Relaxed surfaces of NiWO4 (P2/c)

Miller indices refer to the conventional cell with roughly a = 4.6 Å, b = 5.7 Å, c = 4.9 Å, beta = 90.1°. A slab's termination, or an adsorbate's site, needn't be the most stable one. Unless it was free, the lattice is the bulk crystal's, which may come from another functional.

A (010) slab with H2O added as an adsorbate (H2Ni16O65W16), relaxed in r2SCAN with the first 32 atoms held:
99
Lattice="-9.8051 0 0 -4.8769 -9.1659 0 0 0 24.6815" pbc="T T F"
O -11.896 -8.038 6.121
O -6.993 -8.038 6.121
O -10.133 -5.711 6.122
O -5.23 -5.711 6.122
O -7.006 -3.455 6.12
O -2.104 -3.456 6.12
O -10.144 -1.128 6.121
O -5.242 -1.128 6.121
Ni -8.563 -6.874 6.508
Ni -3.66 -6.874 6.508
Ni -8.575 -2.292 6.508
Ni -3.673 -2.291 6.508
W -11.02 -4.582 7.18
W -6.118 -4.582 7.18
W -6.13 0 7.18
W -1.228 0 7.18
O -9.47 -8.128 7.656
O -4.567 -8.129 7.657
O -12.558 -5.62 7.657
O -7.655 -5.62 7.656
O -9.484 -3.545 7.656
O -4.581 -3.545 7.656
O -7.667 -1.038 7.657
O -2.764 -1.038 7.656
O -11.907 -8.164 8.867
O -7.004 -8.164 8.867
O -10.12 -5.586 8.867
O -5.217 -5.586 8.868
O -7.017 -3.582 8.867
O -2.114 -3.582 8.867
O -10.133 -1.003 8.867
O -5.23 -1.003 8.867
W -8.571 -4.581 9.295
W -3.667 -4.584 9.297
W -8.582 -0.001 9.296
W -3.677 -0.004 9.297
Ni -11.014 -6.873 10.189
Ni -6.112 -6.88 10.177
Ni -6.119 -2.285 10.183
Ni -1.227 -2.299 10.201
O -9.315 -7.977 10.408
O -4.41 -7.976 10.412
O -12.707 -5.769 10.415
O -7.812 -5.773 10.409
O -9.337 -3.398 10.415
O -4.421 -3.395 10.417
O -7.82 -1.19 10.41
O -2.916 -1.192 10.414
O -5.354 -5.766 11.714
O -6.875 -3.376 11.744
O -11.757 -7.977 11.765
O -6.859 -7.976 11.775
O -10.283 -5.774 11.786
O -1.994 -3.408 11.811
O -10.272 -1.188 11.764
O -5.345 -1.193 11.755
Ni -13.455 -6.871 11.992
Ni -8.567 -6.872 11.979
Ni -8.581 -2.295 11.989
Ni -3.667 -2.3 12.007
W -6.127 -4.595 12.836
W -10.97 -9.161 12.873
W -6.083 -9.156 12.886
W -11.052 -4.61 12.924
O -9.423 -8.155 13.3
O -4.522 -8.177 13.299
O -7.667 -5.576 13.278
O -9.504 -3.578 13.321
O -4.556 -3.621 13.345
O -7.648 -1.019 13.291
O -2.751 -1.015 13.317
O -12.596 -5.621 13.375
O -5.216 -5.666 14.39
O -11.875 -8.161 14.52
O -10.07 -5.645 14.508
O -7.019 -3.554 14.5
O -10.098 -1.061 14.512
O -5.176 -1.012 14.491
O -6.965 -8.126 14.553
O -2.174 -3.666 14.627
W -8.56 -4.581 14.991
W -8.55 -0.035 14.971
W -3.598 -0.019 14.994
W -3.805 -4.615 15.063
Ni -10.866 -6.963 15.645
Ni -11.018 -2.335 15.65
Ni -6.151 -2.226 15.593
Ni -6.021 -6.814 15.771
O -4.531 -3.256 15.924
O -9.358 -8.082 16.087
O -4.46 -8.082 16.051
O -12.361 -5.776 16.13
O -7.698 -5.703 16.059
O -9.445 -3.462 16.059
O -7.69 -1.157 16.062
O -2.74 -1.153 16.061
H -12.958 -6.141 16.812
O -4.841 -5.582 16.809
H -5.3 -4.881 17.284
